Relaxed structures from a DFT study of these cases:
- MoF6 adsorbed on a full inhibitor layer of acetylacetone (enol) (bound by Hacac → C5H7O2* + ½ H2; 2.7 per nm²) on bare W(110)
- the reaction MoF6 → MoF5* + F* at a full inhibitor layer of acetylacetone (enol) (bound by Hacac → C5H7O2* + ½ H2; 2.7 per nm²) on bare W(110)
- the reaction MoF6 → MoF6* (between the inhibitors) at a full inhibitor layer of acetylacetone (enol) (bound by Hacac → C5H7O2* + ½ H2; 2.7 per nm²) on bare W(110)
- the reaction [C5H7O2]* + MoF6 → F* + [C5H7O2]MoF5* at a full inhibitor layer of acetylacetone (enol) (bound by Hacac → C5H7O2* + ½ H2; 2.7 per nm²) on bare W(110)
- MoF6 adsorbed on a full inhibitor layer of acetylacetone (enol) (bound by Hacac → C5H7O2* + ½ H2; 2.7 per nm²), less one molecule per cell, on bare W(110)
- the reaction MoF6 → MoF5* + F* at a full inhibitor layer of acetylacetone (enol) (bound by Hacac → C5H7O2* + ½ H2; 2.7 per nm²), less one molecule per cell, on bare W(110)

They can include metastable forms and reference structures, such as a clean host or a free molecule. Learned potentials proposed many of the starting structures, and made any amorphous part.

A slab (C20F6H28MoO8W84), relaxed in r2SCAN+rVV10 with the first 42 atoms held:
147
Lattice="12.9382 0 0 -5.9863 11.47 0 0 0 27.5" pbc="T T F"
W 3.862 0.273 6
W 11.586 0.819 6
W 6.373 1.365 6
W 1.159 1.912 6
W 8.883 2.458 6
W 3.669 3.004 6
W -1.545 3.55 6
W 6.179 4.096 6
W 0.965 4.643 6
W 8.69 5.189 6
W 3.476 5.735 6
W -1.738 6.281 6
W 5.986 6.827 6
W 0.772 7.374 6
W 8.497 7.92 6
W 3.283 8.466 6
W -1.931 9.012 6
W 5.793 9.558 6
W 0.579 10.104 6
W -4.635 10.651 6
W 3.09 11.197 6
W 0 0 8.235
W 7.724 0.546 8.235
W 2.51 1.092 8.235
W 10.235 1.639 8.235
W 5.021 2.185 8.235
W -0.193 2.731 8.235
W 7.531 3.277 8.235
W 2.317 3.823 8.235
W 10.042 4.37 8.235
W 4.828 4.916 8.235
W -0.386 5.462 8.235
W 7.338 6.008 8.235
W 2.124 6.554 8.235
W -3.09 7.101 8.235
W 4.635 7.647 8.235
W -0.579 8.193 8.235
W 7.145 8.739 8.235
W 1.931 9.285 8.235
W -3.283 9.832 8.235
W 4.441 10.378 8.235
W -0.772 10.924 8.235
W 8.663 5.178 10.429
W -1.916 9.008 10.44
W 3.839 0.278 10.461
W 11.609 0.836 10.454
W 6.366 1.338 10.522
W 1.159 1.905 10.484
W 8.859 2.458 10.468
W 3.662 3.005 10.456
W -1.536 3.546 10.503
W 6.16 4.054 10.492
W 0.942 4.649 10.462
W 3.48 5.715 10.505
W -1.749 6.279 10.479
W 5.981 6.82 10.471
W 0.741 7.373 10.467
W 8.502 7.922 10.464
W 3.273 8.447 10.453
W 5.802 9.556 10.473
W 0.588 10.103 10.501
W -4.636 10.638 10.485
W 3.113 11.182 10.455
W 2.482 1.057 12.596
W 10.227 1.596 12.646
W 7.562 3.255 12.64
W 7.373 5.958 12.583
W 2.126 6.56 12.599
W -3.133 7.126 12.566
W 4.452 10.29 12.564
W 7.877 0.507 12.702
W -0.131 2.81 12.733
W 2.285 3.786 12.686
W 10 4.362 12.681
W 4.914 4.949 12.714
W -0.418 5.447 12.733
W 4.672 7.631 12.683
W -0.592 8.187 12.675
W 7.121 8.642 12.712
W 1.914 9.27 12.672
W -3.278 9.784 12.651
W -0.854 10.881 12.662
W 4.966 2.097 12.81
W 6.907 11.401 12.819
O 12.056 1.49 14.123
O 4.084 3.714 14.146
O -4.028 11.027 14.126
O 7.511 1.905 14.247
O 4.545 6.381 14.348
F -0.464 6.9 14.336
O 1.5 10.661 14.292
O -0.541 4.127 14.374
C 2.357 5.322 14.639
C 3.166 6.547 14.635
C 0.123 10.707 14.644
C 5.495 0.584 14.693
C 10.751 1.604 14.711
C 6.157 1.907 14.682
C 10.266 2.974 14.692
C 2.802 3.929 14.747
C -1.927 4.236 14.704
C -5.309 10.717 14.809
C 7.355 9.256 14.934
H 6.274 9.072 14.996
H 9.314 3.044 15.21
H 1.415 5.45 15.168
H 4.612 0.567 15.329
H 4.727 11.11 15.537
H 6.4 6.928 15.609
H 3.393 8.479 15.558
H 0.093 8.762 15.558
H 6.295 3.789 15.715
C 10.409 0.656 15.808
H 2.756 2.071 15.803
H -1.893 6.141 15.756
C 2.963 7.499 15.783
C 8.017 8.334 15.774
C -0.229 9.781 15.764
H 9.326 0.657 15.939
C 6.05 2.744 15.928
C -2.166 5.101 15.914
H 7.995 6.207 15.948
H -1.307 9.769 15.906
H 0.585 1.093 15.956
C 2.507 3.122 15.963
H 1.901 7.627 15.992
C 0.666 0.018 16.105
C 7.338 7.056 16.147
H 1.439 3.189 16.173
H 9.722 5.054 16.197
O -3.756 8.569 16.265
H 5.053 2.702 16.356
H 6.757 2.362 16.672
H 3.445 7.104 16.685
H 0.236 10.111 16.7
H 6.787 11.155 16.725
H -4.4 11.273 16.658
H 10.881 0.928 16.757
H 3.049 3.492 16.84
H -1.582 4.721 16.761
H 7.152 7.064 17.225
F -1.377 7.886 17.565
F -2.506 10.264 17.946
Mo -3.051 8.494 18.152
F 9.347 6.715 18.263
F 8.155 9.042 18.628
F -2.533 8.484 19.93

A slab (C20F6H28MoO8W84, net moment 0.6 μB), relaxed in r2SCAN+rVV10 with the first 42 atoms held:
147
Lattice="12.9382 0 0 -5.9863 11.47 0 0 0 27.5" pbc="T T F"
W 3.862 0.273 6
W 11.586 0.819 6
W 6.373 1.365 6
W 1.159 1.912 6
W 8.883 2.458 6
W 3.669 3.004 6
W -1.545 3.55 6
W 6.179 4.096 6
W 0.965 4.643 6
W 8.69 5.189 6
W 3.476 5.735 6
W -1.738 6.281 6
W 5.986 6.827 6
W 0.772 7.374 6
W 8.497 7.92 6
W 3.283 8.466 6
W -1.931 9.012 6
W 5.793 9.558 6
W 0.579 10.104 6
W -4.635 10.651 6
W 3.09 11.197 6
W 0 0 8.235
W 7.724 0.546 8.235
W 2.51 1.092 8.235
W 10.235 1.639 8.235
W 5.021 2.185 8.235
W -0.193 2.731 8.235
W 7.531 3.277 8.235
W 2.317 3.823 8.235
W 10.042 4.37 8.235
W 4.828 4.916 8.235
W -0.386 5.462 8.235
W 7.338 6.008 8.235
W 2.124 6.554 8.235
W -3.09 7.101 8.235
W 4.635 7.647 8.235
W -0.579 8.193 8.235
W 7.145 8.739 8.235
W 1.931 9.285 8.235
W -3.283 9.832 8.235
W 4.441 10.378 8.235
W -0.772 10.924 8.235
W 11.601 0.839 10.437
W 8.662 5.185 10.43
W 3.273 8.445 10.447
W -1.917 9.014 10.446
W 3.108 11.185 10.445
W 3.841 0.28 10.469
W 6.365 1.343 10.512
W 1.157 1.91 10.494
W 8.856 2.463 10.454
W 3.657 2.995 10.481
W -1.537 3.551 10.498
W 6.161 4.06 10.483
W 0.943 4.64 10.472
W 3.48 5.705 10.506
W -1.749 6.281 10.482
W 5.99 6.839 10.481
W 0.74 7.37 10.459
W 8.504 7.929 10.475
W 5.791 9.557 10.457
W 0.589 10.102 10.49
W -4.644 10.639 10.495
W 4.441 10.273 12.539
W 10.212 1.603 12.623
W 7.554 3.26 12.629
W 7.374 5.972 12.576
W 2.123 6.556 12.58
W -3.123 7.12 12.575
W -3.25 9.779 12.65
W 7.876 0.514 12.68
W 2.525 1.009 12.65
W -0.159 2.813 12.733
W 2.279 3.758 12.727
W 10.002 4.367 12.667
W 4.932 4.941 12.71
W -0.424 5.445 12.739
W 4.686 7.625 12.666
W -0.57 8.184 12.67
W 1.919 9.266 12.653
W -0.801 10.872 12.651
W 6.908 11.424 12.739
W 4.995 2.095 12.825
W 7.151 8.726 12.815
O 11.96 1.461 14.083
O 4.114 3.723 14.132
O 7.524 1.903 14.226
O 4.541 6.351 14.312
F -0.457 6.9 14.332
O 1.592 10.669 14.27
O -3.528 11.098 14.302
O -0.57 4.125 14.388
C 2.346 5.331 14.553
C 3.174 6.553 14.6
C 0.222 10.684 14.645
C 5.556 0.534 14.714
C 10.664 1.608 14.693
C 6.179 1.875 14.697
C 10.221 2.994 14.682
C -1.954 4.236 14.712
C 7.173 10.18 14.741
C -4.848 11.299 14.728
C 2.845 3.954 14.785
C 7.556 8.751 14.992
H 1.415 5.451 15.104
H 9.268 3.086 15.192
H 4.661 0.48 15.333
H 6.253 10.427 15.26
H 5.525 8.189 15.386
H 1.155 1.85 15.453
H 0.302 8.723 15.503
H 4.433 11.104 15.514
H 3.315 8.479 15.578
O -4.144 8.641 15.621
H 6.288 3.755 15.743
H 6.681 6.893 15.677
C 10.301 0.682 15.804
C 1.036 0.837 15.829
H -1.822 6.125 15.761
C 2.971 7.462 15.782
C 6.515 7.967 15.771
C -0.054 9.721 15.751
C -2.226 5.127 15.893
H -1.115 9.67 15.948
H 9.241 0.823 16.022
C 6.106 2.697 15.953
H 1.914 7.506 16.041
H 9.637 5.212 16.057
C 2.793 3.455 16.189
H 0.08 0.762 16.339
H 3.089 2.411 16.266
H 5.145 2.597 16.445
H 1.815 0.61 16.56
H 6.876 2.343 16.648
H 1.78 3.556 16.578
H 3.524 7.075 16.646
H 10.872 0.871 16.719
H 0.446 10.053 16.669
H 3.457 4.061 16.816
H -1.779 4.695 16.797
H 6.55 8.243 16.826
F -2.649 10.455 17.08
F -1.898 7.917 17.17
Mo -3.538 8.807 17.39
F 7.804 9.814 17.649
F 8.588 7.162 17.81
F -3.282 9.057 19.201

A slab (C15F6H21MoO6W84), relaxed in r2SCAN+rVV10 with the first 42 atoms held:
133
Lattice="12.9382 0 0 -5.9863 11.47 0 0 0 25" pbc="T T F"
W 3.862 0.273 6
W 11.586 0.819 6
W 6.373 1.365 6
W 1.159 1.912 6
W 8.883 2.458 6
W 3.669 3.004 6
W -1.545 3.55 6
W 6.179 4.096 6
W 0.965 4.643 6
W 8.69 5.189 6
W 3.476 5.735 6
W -1.738 6.281 6
W 5.986 6.827 6
W 0.772 7.374 6
W 8.497 7.92 6
W 3.283 8.466 6
W -1.931 9.012 6
W 5.793 9.558 6
W 0.579 10.104 6
W -4.635 10.651 6
W 3.09 11.197 6
W 0 0 8.235
W 7.724 0.546 8.235
W 2.51 1.092 8.235
W 10.235 1.639 8.235
W 5.021 2.185 8.235
W -0.193 2.731 8.235
W 7.531 3.277 8.235
W 2.317 3.823 8.235
W 10.042 4.37 8.235
W 4.828 4.916 8.235
W -0.386 5.462 8.235
W 7.338 6.008 8.235
W 2.124 6.554 8.235
W -3.09 7.101 8.235
W 4.635 7.647 8.235
W -0.579 8.193 8.235
W 7.145 8.739 8.235
W 1.931 9.285 8.235
W -3.283 9.832 8.235
W 4.441 10.378 8.235
W -0.772 10.924 8.235
W 8.682 5.195 10.431
W 0.755 7.384 10.444
W -1.932 8.992 10.449
W 3.834 0.277 10.462
W 11.59 0.822 10.457
W 6.375 1.338 10.484
W 1.155 1.897 10.511
W 8.873 2.461 10.451
W 3.669 3.011 10.476
W -1.532 3.527 10.515
W 6.182 4.06 10.458
W 0.972 4.646 10.495
W 3.469 5.722 10.456
W -1.755 6.256 10.465
W 5.979 6.805 10.465
W 8.503 7.926 10.492
W 3.267 8.438 10.494
W 5.778 9.563 10.464
W 0.59 10.11 10.468
W -4.65 10.626 10.525
W 3.099 11.184 10.473
W -0.605 8.141 12.543
W 2.536 1.081 12.612
W 7.557 3.31 12.571
W -0.388 5.472 12.637
W 7.361 5.998 12.579
W 4.413 10.37 12.588
W -0.851 10.851 12.64
W 7.769 0.605 12.7
W 10.173 1.601 12.684
W -0.128 2.778 12.738
W 2.377 3.839 12.743
W 9.969 4.374 12.686
W 4.909 4.853 12.676
W 2.027 6.578 12.674
W -3.128 7.095 12.691
W 4.641 7.529 12.7
W 7.054 8.692 12.675
W 1.857 9.285 12.704
W -3.193 9.799 12.715
W 4.997 2.093 12.758
W 6.867 11.392 12.826
O 11.968 1.51 14.145
O 7.042 1.962 14.116
F 3.392 9.601 14.226
O 1.152 10.723 14.161
O -3.63 11.182 14.219
O -0.672 4.184 14.252
O -3.567 8.462 14.31
C 5.18 0.548 14.725
C 10.67 1.635 14.748
C 10.181 3.007 14.719
C -2.033 4.277 14.696
Mo 3.47 5.733 14.688
C 8.001 8.489 14.693
C -0.166 10.718 14.692
C -4.96 11.141 14.737
C 5.749 1.903 14.782
F 5.305 4.918 14.782
F 1.752 6.769 14.826
F 4.57 7.454 14.816
C 7.4 9.798 14.839
F 2.397 4.001 14.874
H 4.229 0.497 15.249
H 9.229 3.081 15.241
H 7.921 6.429 15.298
H -0.03 8.702 15.41
H 6.488 9.765 15.43
H -1.778 6.192 15.627
H 1.2 1.587 15.702
C 7.651 7.419 15.688
C -0.397 9.679 15.744
H 4.693 11.174 15.673
C 10.369 0.726 15.892
C -2.15 5.195 15.878
H 6.583 7.417 15.903
H -1.465 9.593 15.948
C 0.956 0.552 15.954
H 9.289 0.705 16.047
C 5.763 2.582 16.118
H 6.328 3.509 16.079
H 9.746 5.281 16.184
H -0.032 0.53 16.405
H 4.746 2.83 16.428
F 3.516 5.726 16.628
H 8.207 7.575 16.621
H 1.676 0.193 16.698
H -1.566 4.807 16.72
H 0.127 9.935 16.672
H 10.843 1.063 16.821
H 6.206 1.918 16.87

A slab (C15F6H21MoO6W84), relaxed in r2SCAN+rVV10 with the first 42 atoms held:
133
Lattice="12.9382 0 0 -5.9863 11.47 0 0 0 25" pbc="T T F"
W 3.862 0.273 6
W 11.586 0.819 6
W 6.373 1.365 6
W 1.159 1.912 6
W 8.883 2.458 6
W 3.669 3.004 6
W -1.545 3.55 6
W 6.179 4.096 6
W 0.965 4.643 6
W 8.69 5.189 6
W 3.476 5.735 6
W -1.738 6.281 6
W 5.986 6.827 6
W 0.772 7.374 6
W 8.497 7.92 6
W 3.283 8.466 6
W -1.931 9.012 6
W 5.793 9.558 6
W 0.579 10.104 6
W -4.635 10.651 6
W 3.09 11.197 6
W 0 0 8.235
W 7.724 0.546 8.235
W 2.51 1.092 8.235
W 10.235 1.639 8.235
W 5.021 2.185 8.235
W -0.193 2.731 8.235
W 7.531 3.277 8.235
W 2.317 3.823 8.235
W 10.042 4.37 8.235
W 4.828 4.916 8.235
W -0.386 5.462 8.235
W 7.338 6.008 8.235
W 2.124 6.554 8.235
W -3.09 7.101 8.235
W 4.635 7.647 8.235
W -0.579 8.193 8.235
W 7.145 8.739 8.235
W 1.931 9.285 8.235
W -3.283 9.832 8.235
W 4.441 10.378 8.235
W -0.772 10.924 8.235
W 8.673 5.197 10.445
W 0.773 7.371 10.45
W -1.922 8.987 10.447
W 3.099 11.197 10.445
W 3.838 0.282 10.459
W 11.588 0.829 10.456
W 6.37 1.35 10.488
W 1.144 1.878 10.493
W 8.863 2.468 10.457
W 3.668 3.013 10.482
W -1.531 3.533 10.516
W 6.16 4.078 10.494
W 0.973 4.637 10.484
W 3.488 5.747 10.472
W -1.751 6.252 10.476
W 5.973 6.806 10.479
W 8.504 7.924 10.496
W 3.272 8.434 10.467
W 5.777 9.553 10.453
W 0.601 10.108 10.469
W -4.642 10.629 10.517
W 4.422 10.343 12.513
W 2.544 1.099 12.628
W 7.54 3.312 12.595
W 2.358 3.788 12.591
W -0.359 5.48 12.619
W 7.324 5.998 12.608
W -0.589 8.152 12.564
W 1.89 9.282 12.635
W -0.831 10.844 12.617
W 7.815 0.545 12.712
W 10.165 1.616 12.668
W 9.953 4.371 12.711
W 2.085 6.581 12.715
W -3.119 7.102 12.68
W 7.047 8.716 12.661
W -3.178 9.811 12.705
W 5.017 2.091 12.798
W -0.12 2.776 12.751
W 4.843 4.919 12.794
W 4.581 7.604 12.796
W 6.902 11.403 12.832
O 7.066 1.916 14.102
O 11.975 1.489 14.151
O -0.777 4.176 14.193
O -3.577 11.196 14.233
O -3.54 8.478 14.291
O 1.438 10.654 14.263
F 1.441 6.197 14.621
C 5.337 0.373 14.748
C 10.672 1.589 14.738
C -2.111 4.241 14.722
C 8.023 8.5 14.658
C 0.075 10.592 14.659
C -4.912 11.159 14.731
C 5.79 1.777 14.797
C 10.155 2.943 14.763
F 4.896 4.702 14.768
F 4.63 8.138 14.753
C 7.416 9.823 14.791
Mo 3.511 6.289 15.176
H 4.389 0.247 15.266
H 9.201 2.985 15.283
H 7.953 6.458 15.318
H 0.2 8.529 15.279
H 6.518 9.785 15.4
H 4.633 11.05 15.485
C -0.201 9.486 15.638
H 1.237 1.593 15.721
H -1.837 6.149 15.654
C 7.694 7.46 15.687
C 10.339 0.592 15.797
H -1.274 9.384 15.805
C -2.185 5.146 15.914
H 6.636 7.464 15.939
C 0.984 0.556 15.956
H 9.259 0.586 15.953
H 6.243 3.461 16.04
F 2.794 4.753 16.013
C 5.791 2.475 16.121
F 2.614 7.604 16.168
H 9.723 5.218 16.264
H -0.012 0.53 16.391
H 4.766 2.621 16.467
F 4.897 6.388 16.453
H 8.281 7.639 16.597
H 0.296 9.692 16.594
H 1.692 0.185 16.706
H -1.563 4.76 16.729
H 10.824 0.819 16.753
H 6.336 1.88 16.863

A slab (C15F6H21MoO6W84), relaxed in r2SCAN+rVV10 with the first 42 atoms held:
133
Lattice="12.9382 0 0 -5.9863 11.47 0 0 0 25" pbc="T T F"
W 3.862 0.273 6
W 11.586 0.819 6
W 6.373 1.365 6
W 1.159 1.912 6
W 8.883 2.458 6
W 3.669 3.004 6
W -1.545 3.55 6
W 6.179 4.096 6
W 0.965 4.643 6
W 8.69 5.189 6
W 3.476 5.735 6
W -1.738 6.281 6
W 5.986 6.827 6
W 0.772 7.374 6
W 8.497 7.92 6
W 3.283 8.466 6
W -1.931 9.012 6
W 5.793 9.558 6
W 0.579 10.104 6
W -4.635 10.651 6
W 3.09 11.197 6
W 0 0 8.235
W 7.724 0.546 8.235
W 2.51 1.092 8.235
W 10.235 1.639 8.235
W 5.021 2.185 8.235
W -0.193 2.731 8.235
W 7.531 3.277 8.235
W 2.317 3.823 8.235
W 10.042 4.37 8.235
W 4.828 4.916 8.235
W -0.386 5.462 8.235
W 7.338 6.008 8.235
W 2.124 6.554 8.235
W -3.09 7.101 8.235
W 4.635 7.647 8.235
W -0.579 8.193 8.235
W 7.145 8.739 8.235
W 1.931 9.285 8.235
W -3.283 9.832 8.235
W 4.441 10.378 8.235
W -0.772 10.924 8.235
W 8.665 5.201 10.442
W 3.271 8.437 10.449
W 5.784 9.571 10.445
W 3.101 11.194 10.449
W 3.844 0.273 10.452
W 11.596 0.832 10.45
W 6.376 1.346 10.499
W 1.157 1.893 10.498
W 8.863 2.463 10.457
W 3.668 3.006 10.469
W -1.54 3.536 10.505
W 6.159 4.07 10.491
W 0.966 4.645 10.486
W 3.465 5.709 10.485
W -1.754 6.261 10.473
W 5.974 6.812 10.472
W 0.766 7.369 10.459
W 8.501 7.926 10.507
W -1.922 8.985 10.452
W 0.603 10.104 10.478
W -4.645 10.625 10.527
W 4.428 10.317 12.54
W 2.568 1.094 12.608
W 7.557 3.297 12.622
W -0.361 5.482 12.641
W 7.304 5.968 12.609
W 4.613 7.644 12.573
W -0.589 8.143 12.59
W -0.816 10.85 12.624
W 7.844 0.532 12.718
W 10.194 1.602 12.665
W -0.142 2.791 12.712
W 2.327 3.775 12.687
W 9.959 4.379 12.673
W 4.83 4.936 12.738
W 2.091 6.555 12.701
W -3.13 7.094 12.691
W 7.025 8.719 12.716
W 1.914 9.264 12.666
W -3.171 9.8 12.708
W 5.011 2.105 12.76
W 6.898 11.407 12.82
O 11.969 1.511 14.124
O 7.211 1.922 14.149
O -3.544 11.211 14.224
O -0.616 4.195 14.275
O -3.58 8.48 14.301
O 1.398 10.648 14.256
C 5.363 0.478 14.733
C 10.68 1.66 14.736
C 5.888 1.856 14.748
C 10.223 3.038 14.745
C -1.98 4.294 14.685
C 7.985 8.549 14.686
C 0.031 10.653 14.662
C -4.876 11.212 14.72
F 2.315 3.954 14.813
F 2.313 6.521 14.78
C 7.427 9.897 14.813
F 4.534 5.069 14.85
H 4.41 0.405 15.253
H 9.274 3.129 15.269
H 0.066 8.61 15.338
H 7.864 6.526 15.39
H 6.536 9.903 15.432
H 4.62 11.153 15.541
H 1.281 1.68 15.644
H -1.747 6.239 15.562
C 7.621 7.537 15.737
C -0.283 9.594 15.679
C 10.346 0.705 15.832
C -2.125 5.25 15.836
H -1.359 9.537 15.848
C 1.027 0.653 15.915
H 6.194 3.631 15.9
H 9.268 0.727 16
C 5.873 2.598 16.044
H 6.553 7.569 15.954
H 9.765 5.346 16.118
Mo 3.003 5.25 16.17
H 0.033 0.647 16.354
H 4.871 2.612 16.467
H 0.217 9.81 16.631
H 1.737 0.308 16.675
H -1.554 4.89 16.699
H 8.179 7.724 16.664
H 10.848 0.954 16.774
H 6.54 2.112 16.767
F 1.319 5.256 16.932
F 4.029 6.599 16.915
F 3.554 3.998 17.464

A slab (C15F6H21MoO6W84), relaxed in r2SCAN+rVV10 with the first 42 atoms held:
133
Lattice="12.9382 0 0 -5.9863 11.47 0 0 0 25" pbc="T T F"
W 3.862 0.273 6
W 11.586 0.819 6
W 6.373 1.365 6
W 1.159 1.912 6
W 8.883 2.458 6
W 3.669 3.004 6
W -1.545 3.55 6
W 6.179 4.096 6
W 0.965 4.643 6
W 8.69 5.189 6
W 3.476 5.735 6
W -1.738 6.281 6
W 5.986 6.827 6
W 0.772 7.374 6
W 8.497 7.92 6
W 3.283 8.466 6
W -1.931 9.012 6
W 5.793 9.558 6
W 0.579 10.104 6
W -4.635 10.651 6
W 3.09 11.197 6
W 0 0 8.235
W 7.724 0.546 8.235
W 2.51 1.092 8.235
W 10.235 1.639 8.235
W 5.021 2.185 8.235
W -0.193 2.731 8.235
W 7.531 3.277 8.235
W 2.317 3.823 8.235
W 10.042 4.37 8.235
W 4.828 4.916 8.235
W -0.386 5.462 8.235
W 7.338 6.008 8.235
W 2.124 6.554 8.235
W -3.09 7.101 8.235
W 4.635 7.647 8.235
W -0.579 8.193 8.235
W 7.145 8.739 8.235
W 1.931 9.285 8.235
W -3.283 9.832 8.235
W 4.441 10.378 8.235
W -0.772 10.924 8.235
W 11.592 0.829 10.449
W 8.666 5.197 10.444
W 3.097 11.197 10.45
W 3.843 0.272 10.458
W 6.372 1.35 10.504
W 1.146 1.876 10.492
W 8.862 2.467 10.46
W 3.66 3.009 10.454
W -1.537 3.535 10.508
W 6.162 4.074 10.487
W 0.967 4.643 10.474
W 3.483 5.744 10.483
W -1.752 6.258 10.474
W 5.978 6.814 10.478
W 0.766 7.369 10.459
W 8.504 7.924 10.499
W 3.271 8.44 10.468
W -1.92 8.988 10.451
W 5.779 9.559 10.451
W 0.602 10.107 10.48
W -4.641 10.626 10.521
W 4.428 10.331 12.53
W 2.552 1.097 12.622
W 7.555 3.285 12.632
W 2.348 3.786 12.565
W -0.353 5.467 12.645
W 7.317 5.968 12.602
W -0.582 8.14 12.59
W -0.817 10.856 12.636
W 7.837 0.547 12.719
W 10.196 1.614 12.667
W -0.124 2.784 12.723
W 9.961 4.376 12.678
W 4.824 4.909 12.714
W 2.079 6.531 12.705
W -3.116 7.094 12.68
W 4.625 7.664 12.704
W 7.045 8.718 12.685
W 1.892 9.264 12.661
W -3.165 9.803 12.709
W 4.986 2.121 12.757
W 6.905 11.398 12.832
O 11.982 1.502 14.133
O 7.249 1.936 14.199
O -3.571 11.203 14.227
O -0.611 4.194 14.286
O -3.547 8.473 14.295
O 1.386 10.661 14.25
C 5.366 0.512 14.739
C 10.691 1.649 14.738
C 5.902 1.886 14.733
C 10.228 3.024 14.743
C -1.981 4.288 14.683
C 8.018 8.51 14.67
C 0.026 10.682 14.677
C -4.9 11.171 14.737
F 4.552 5.064 14.816
F 2.252 6.343 14.795
F 4.498 7.557 14.837
C 7.43 9.84 14.812
H 4.415 0.447 15.263
H 9.277 3.108 15.264
H 7.884 6.466 15.334
H 0.062 8.647 15.367
H 6.534 9.817 15.424
H 4.626 11.138 15.537
H -1.763 6.227 15.577
H 1.235 1.62 15.697
C 7.683 7.479 15.708
C -0.282 9.633 15.705
C 10.347 0.69 15.828
C -2.137 5.234 15.841
H 6.213 3.673 15.866
H -1.357 9.58 15.883
C 0.996 0.585 15.95
H 9.268 0.709 15.986
C 5.808 2.67 16.008
H 6.637 7.532 15.993
H 9.751 5.323 16.119
Mo 3.715 6.278 16.163
H 4.767 2.772 16.319
H 0.003 0.556 16.39
H 8.296 7.633 16.605
H 0.229 9.854 16.65
H 1.711 0.233 16.702
H -1.574 4.867 16.708
H 10.84 0.935 16.775
H 6.364 2.17 16.81
F 2.973 4.774 16.962
F 2.934 7.714 17.037
F 5.199 6.228 17.316

A slab (C15F6H21MoO6W84, net moment 1.1 μB), relaxed in r2SCAN+rVV10 with the first 42 atoms held:
133
Lattice="12.9382 0 0 -5.9863 11.47 0 0 0 25" pbc="T T F"
W 3.862 0.273 6
W 11.586 0.819 6
W 6.373 1.365 6
W 1.159 1.912 6
W 8.883 2.458 6
W 3.669 3.004 6
W -1.545 3.55 6
W 6.179 4.096 6
W 0.965 4.643 6
W 8.69 5.189 6
W 3.476 5.735 6
W -1.738 6.281 6
W 5.986 6.827 6
W 0.772 7.374 6
W 8.497 7.92 6
W 3.283 8.466 6
W -1.931 9.012 6
W 5.793 9.558 6
W 0.579 10.104 6
W -4.635 10.651 6
W 3.09 11.197 6
W 0 0 8.235
W 7.724 0.546 8.235
W 2.51 1.092 8.235
W 10.235 1.639 8.235
W 5.021 2.185 8.235
W -0.193 2.731 8.235
W 7.531 3.277 8.235
W 2.317 3.823 8.235
W 10.042 4.37 8.235
W 4.828 4.916 8.235
W -0.386 5.462 8.235
W 7.338 6.008 8.235
W 2.124 6.554 8.235
W -3.09 7.101 8.235
W 4.635 7.647 8.235
W -0.579 8.193 8.235
W 7.145 8.739 8.235
W 1.931 9.285 8.235
W -3.283 9.832 8.235
W 4.441 10.378 8.235
W -0.772 10.924 8.235
W 8.675 5.196 10.445
W -1.922 8.986 10.447
W 3.097 11.195 10.447
W 3.839 0.28 10.46
W 11.589 0.829 10.455
W 6.37 1.349 10.489
W 1.145 1.877 10.493
W 8.864 2.467 10.456
W 3.668 3.013 10.479
W -1.532 3.53 10.514
W 6.161 4.077 10.492
W 0.973 4.638 10.482
W 3.485 5.745 10.479
W -1.751 6.251 10.474
W 5.969 6.807 10.485
W 0.774 7.372 10.451
W 8.504 7.921 10.495
W 3.27 8.433 10.467
W 5.778 9.554 10.45
W 0.599 10.107 10.47
W -4.643 10.627 10.517
W 4.418 10.339 12.515
W 2.542 1.094 12.625
W 7.547 3.31 12.592
W 2.362 3.777 12.59
W -0.359 5.482 12.608
W 7.331 5.995 12.605
W -0.589 8.149 12.57
W 1.88 9.28 12.65
W -0.835 10.846 12.622
W 7.812 0.548 12.711
W 10.167 1.612 12.669
W -0.123 2.775 12.748
W 9.957 4.365 12.715
W 2.086 6.579 12.729
W -3.116 7.096 12.679
W 7.047 8.712 12.657
W -3.179 9.804 12.706
W 5.012 2.103 12.797
W 4.847 4.896 12.786
W 4.574 7.632 12.763
W 6.896 11.399 12.831
O 7.075 1.925 14.109
O 11.978 1.487 14.15
O -0.783 4.179 14.185
O -3.586 11.189 14.23
O -3.544 8.47 14.29
O 1.412 10.661 14.258
F 1.525 6.172 14.648
C 5.325 0.407 14.748
C 10.676 1.584 14.739
C -2.114 4.236 14.725
C 8.019 8.49 14.657
C 0.05 10.615 14.665
C -4.917 11.146 14.736
C 5.794 1.805 14.793
C 10.159 2.937 14.773
F 5.054 4.925 14.779
F 4.695 8.059 14.767
C 7.417 9.81 14.803
H 4.376 0.291 15.267
H 9.205 2.977 15.294
Mo 3.536 6.321 15.32
H 7.948 6.437 15.286
H 0.167 8.559 15.302
H 6.516 9.772 15.409
H 4.639 11.042 15.476
H -1.846 6.15 15.647
H 1.231 1.585 15.718
C 7.688 7.434 15.671
C -0.228 9.521 15.656
C 10.342 0.581 15.793
H -1.301 9.425 15.826
H 9.262 0.574 15.947
C -2.187 5.147 15.914
H 6.633 7.435 15.931
C 0.98 0.548 15.958
H 6.236 3.506 16.012
C 5.777 2.524 16.104
F 2.875 4.729 16.106
H 9.723 5.213 16.269
F 2.589 7.653 16.252
H -0.014 0.523 16.395
H 4.748 2.684 16.43
H 8.279 7.596 16.582
H 0.272 9.732 16.608
H 1.69 0.182 16.707
H -1.558 4.768 16.727
F 4.852 6.452 16.666
H 10.825 0.804 16.751
H 6.306 1.941 16.867
